Relaxed surfaces of Ta2NiBe3 (R-3m)

Miller indices refer to the conventional cell with roughly a = 4.6 Å, c = 11.7 Å. A slab's termination, or an adsorbate's site, needn't be the most stable one. Unless it was free, the lattice is the bulk crystal's, which may come from another functional.

A (0001) slab (9 Be, 3 Ni and 6 Ta atoms, net moment 4 μB), relaxed in r2SCAN with the first 6 atoms held:
18
Lattice="4.6441 0 0 -2.322 4.0219 0 0 0 24.7714" pbc="T T F"
Be 1.161 0.67 11.21
Be 3.483 0.67 11.21
Be 2.322 2.681 11.21
Ta 0 2.681 12.619
Ni 0 0 13.09
Ta 2.322 1.341 13.561
Be -1.139 2.024 7.636
Be 1.139 2.024 7.636
Be 0 3.996 7.636
Ta 0 0 8.807
Ni 2.322 1.341 9.348
Ta 0 2.681 9.78
Be 0 1.333 14.985
Be -1.167 3.355 14.985
Be 1.167 3.355 14.985
Ta 2.322 1.341 16.341
Ni 0 2.681 16.874
Ta 0 0 17.211

A (01-12) slab (24 Be, 8 Ni and 16 Ta atoms, net moment 7.1 μB), relaxed in r2SCAN:
48
Lattice="4.6441 0 0 0 9.2361 0 0 0 27.9983" pbc="T T F"
Be 1.147 3.508 7.696
Be 3.497 3.508 7.696
Ta 0 1.216 8.397
Ta 0 5.815 8.386
Ni 2.322 2.258 8.992
Be 2.322 0.011 9.147
Be 2.322 4.673 9.147
Ni 2.322 6.963 9.101
Ta 0 3.53 9.923
Ta 0 8.134 9.908
Be 1.159 1.202 10.721
Be 3.485 1.202 10.721
Be 1.158 5.802 10.722
Be 3.486 5.802 10.722
Ta 2.322 8.107 11.547
Ta 2.322 3.479 11.553
Ni 0 0.046 12.37
Be 0 2.356 12.361
Ni 0 4.664 12.382
Be 0 6.971 12.354
Ta 2.322 1.206 13.175
Ta 2.322 5.836 13.17
Be 1.161 3.535 13.997
Be 3.483 3.535 13.997
Be 1.161 8.141 14.001
Be 3.483 8.141 14.001
Ta 0 1.233 14.823
Ta 0 5.84 14.828
Be 2.322 0.084 15.637
Ni 2.322 2.394 15.628
Be 2.322 4.704 15.644
Ni 2.322 7.011 15.616
Ta 0 8.196 16.445
Ta 0 3.569 16.452
Be 1.163 1.238 17.277
Be 3.481 1.238 17.277
Be 1.164 5.873 17.276
Be 3.48 5.873 17.276
Ta 2.322 3.542 18.09
Ta 2.322 8.146 18.075
Be 0 2.428 18.851
Ni 0 4.712 18.898
Be 0 7.003 18.851
Ni 0 0.181 19.006
Ta 2.322 1.224 19.601
Ta 2.322 5.861 19.612
Be 1.175 8.168 20.302
Be 3.469 8.168 20.302

A (01-15) slab (36 Be, 12 Ni and 24 Ta atoms, net moment 10.3 μB), relaxed in r2SCAN:
72
Lattice="4.6441 0 0 0 15.3713 0 0 0 26.7055" pbc="T T F"
Be 2.322 2.801 7.726
Ta 0 6.2 8.286
Ta 2.322 13.904 8.317
Ni 2.322 4.849 8.448
Ni 0 12.586 8.479
Be 1.168 1.053 8.561
Be 3.476 1.053 8.561
Be 1.136 8.67 8.592
Be 3.509 8.67 8.592
Ta 0 3.49 8.718
Ta 2.322 11.234 8.688
Be 2.322 6.906 9.407
Be 0 14.626 9.458
Ta 0 10.5 10.104
Ta 2.322 2.754 10.154
Ni 0 1.331 10.436
Be 1.146 5.193 10.395
Be 3.498 5.193 10.395
Ni 2.322 9.029 10.381
Be 1.178 12.888 10.416
Be 3.466 12.888 10.416
Ta 0 7.591 10.614
Ta 2.322 15.263 10.623
Be 2.322 11.134 11.342
Be 0 3.446 11.367
Ta 2.322 6.929 12.113
Ta 0 14.593 12.166
Be 1.163 9.37 12.338
Be 3.481 9.37 12.338
Be 1.162 1.668 12.37
Be 3.482 1.668 12.37
Ni 0 5.521 12.388
Ni 2.322 13.198 12.407
Ta 2.322 4.122 12.628
Ta 0 11.792 12.615
Be 0 7.616 13.34
Be 2.322 15.285 13.366
Ta 0 3.407 14.077
Ta 2.322 11.109 14.091
Ni 2.322 2.008 14.318
Be 1.16 5.861 14.335
Be 3.485 5.861 14.335
Ni 0 9.702 14.298
Be 1.159 13.53 14.367
Be 3.485 13.53 14.367
Ta 2.322 8.307 14.54
Ta 0 0.6 14.592
Be 2.322 4.083 15.339
Be 0 11.766 15.363
Ta 0 7.637 16.082
Ta 2.322 15.309 16.091
Be 1.176 2.336 16.31
Be 3.468 2.336 16.31
Ni 2.322 6.198 16.269
Be 1.144 10.012 16.29
Be 3.5 10.012 16.29
Ni 0 13.871 16.325
Ta 0 4.775 16.551
Ta 2.322 12.401 16.602
Be 2.322 8.274 17.248
Be 0 0.623 17.299
Ta 2.322 4.039 17.988
Ta 0 11.666 18.018
Be 1.154 6.476 18.144
Be 3.491 6.476 18.144
Be 1.187 14.23 18.113
Be 3.458 14.23 18.113
Ni 2.322 10.314 18.227
Ni 0 2.68 18.257
Ta 2.322 1.329 18.419
Ta 0 8.997 18.389
Be 0 4.728 18.98

A (11-23) slab (36 Be, 12 Ni and 24 Ta atoms, net moment 13.5 μB), relaxed in r2SCAN:
72
Lattice="4.6181 0 0 0.0522 15.3948 0 0 0 26.7539" pbc="T T F"
Be 3.476 1.774 7.731
Ta 3.463 5.871 8.311
Ta 1.196 13.605 8.292
Be 0.102 3.427 8.541
Ni 2.378 3.481 8.489
Ni 0.069 11.192 8.539
Be 3.553 15.072 8.515
Be 1.244 7.318 8.566
Be 2.411 11.184 8.581
Ta 1.185 0.982 8.683
Ta 3.518 8.659 8.682
Be 1.196 5.237 9.448
Be 3.531 12.963 9.425
Ta 1.227 9.426 10.096
Ta 3.534 1.731 10.165
Be 1.211 3.146 10.45
Ni 0.06 6.97 10.414
Be 2.371 6.982 10.416
Be 3.522 10.824 10.443
Be 0.077 14.683 10.401
Ni 2.386 14.667 10.41
Ta 1.241 12.255 10.647
Ta 3.526 4.568 10.664
Be 1.208 1.019 11.389
Be 3.54 8.719 11.374
Ta 1.215 5.255 12.18
Ta 3.554 12.936 12.157
Ni 0.06 2.779 12.393
Be 2.372 2.788 12.392
Be 3.537 6.637 12.402
Be 0.084 10.47 12.378
Ni 2.389 10.465 12.376
Be 1.253 14.332 12.393
Ta 1.229 8.05 12.632
Ta 3.51 0.33 12.652
Be 3.532 4.536 13.384
Be 1.243 12.228 13.37
Ta 1.212 1.039 14.102
Ta 3.546 8.714 14.122
Be 3.521 2.432 14.361
Be 0.073 6.294 14.375
Ni 2.385 6.299 14.378
Be 1.237 10.127 14.352
Ni 0.097 13.985 14.361
Be 2.402 13.976 14.362
Ta 1.22 3.828 14.597
Ta 3.559 11.509 14.574
Be 3.515 0.35 15.365
Be 1.235 8.045 15.38
Ta 3.533 4.509 16.107
Ta 1.249 12.196 16.09
Ni 2.388 2.097 16.344
Be 1.252 5.94 16.311
Ni 0.096 9.794 16.339
Be 2.403 9.782 16.338
Be 3.564 13.618 16.304
Be 0.079 2.081 16.353
Ta 1.241 15.033 16.589
Ta 3.547 7.338 16.658
Be 1.244 3.801 17.329
Be 3.579 11.527 17.306
Ta 3.538 0.388 18.071
Ta 1.257 8.105 18.072
Be 1.222 1.692 18.239
Ni 0.088 5.572 18.215
Be 2.364 5.58 18.173
Be 3.53 9.446 18.188
Be 0.055 13.337 18.213
Ni 2.396 13.283 18.265
Ta 1.312 10.893 18.443
Ta 3.579 3.159 18.462
Be 1.298 14.99 19.023

A (10-14) slab (30 Be, 10 Ni and 20 Ta atoms, net moment 11.1 μB), relaxed in r2SCAN with the first 16 atoms held:
60
Lattice="4.6441 0 0 0 13.0987 0 0 0 26.4448" pbc="T T F"
Ni 0 0 12.068
Be 2.322 3.275 12.068
Ni 0 6.549 12.068
Be 2.322 9.824 12.068
Ta 2.322 0.827 13.224
Ta 0 2.466 13.221
Be 1.161 4.921 13.222
Be 3.483 4.921 13.222
Ta 2.322 7.376 13.224
Ta 0 9.015 13.221
Be 1.161 11.471 13.222
Be 3.483 11.471 13.222
Be 0 0.018 14.377
Ni 2.322 3.293 14.377
Be 0 6.568 14.377
Ni 2.322 9.842 14.377
Ni 0 6.619 7.618
Be 2.322 3.241 7.668
Ta 2.322 0.849 8.643
Ta 0 2.484 8.605
Ta 2.322 7.237 8.65
Be 1.14 4.889 8.706
Be 3.504 4.889 8.706
Ta 0 8.962 8.698
Be 1.174 11.432 8.784
Be 3.47 11.432 8.784
Be 0 0.029 9.712
Ni 2.322 9.771 9.657
Ni 2.322 3.275 9.804
Be 0 6.524 9.809
Be 1.152 1.634 10.885
Be 3.492 1.634 10.885
Ta 0 4.061 10.916
Ta 2.322 5.743 10.948
Be 1.158 8.172 10.891
Be 3.486 8.172 10.891
Ta 0 10.606 10.892
Ta 2.322 12.343 10.888
Ta 0 10.64 15.511
Ta 2.322 12.346 15.541
Be 1.163 1.662 15.552
Be 3.481 1.662 15.552
Ta 0 4.07 15.558
Ta 2.322 5.78 15.554
Be 1.174 8.22 15.552
Be 3.47 8.22 15.552
Ni 0 6.592 16.617
Be 2.322 9.857 16.64
Be 2.322 3.287 16.716
Ni 0 0.046 16.771
Ta 0 2.508 17.75
Be 1.163 5.003 17.744
Be 3.481 5.003 17.744
Be 1.181 11.47 17.729
Be 3.463 11.47 17.729
Ta 2.322 0.838 17.758
Ta 0 9.086 17.809
Ta 2.322 7.412 17.897
Be 0 6.621 18.73
Ni 2.322 9.746 18.84
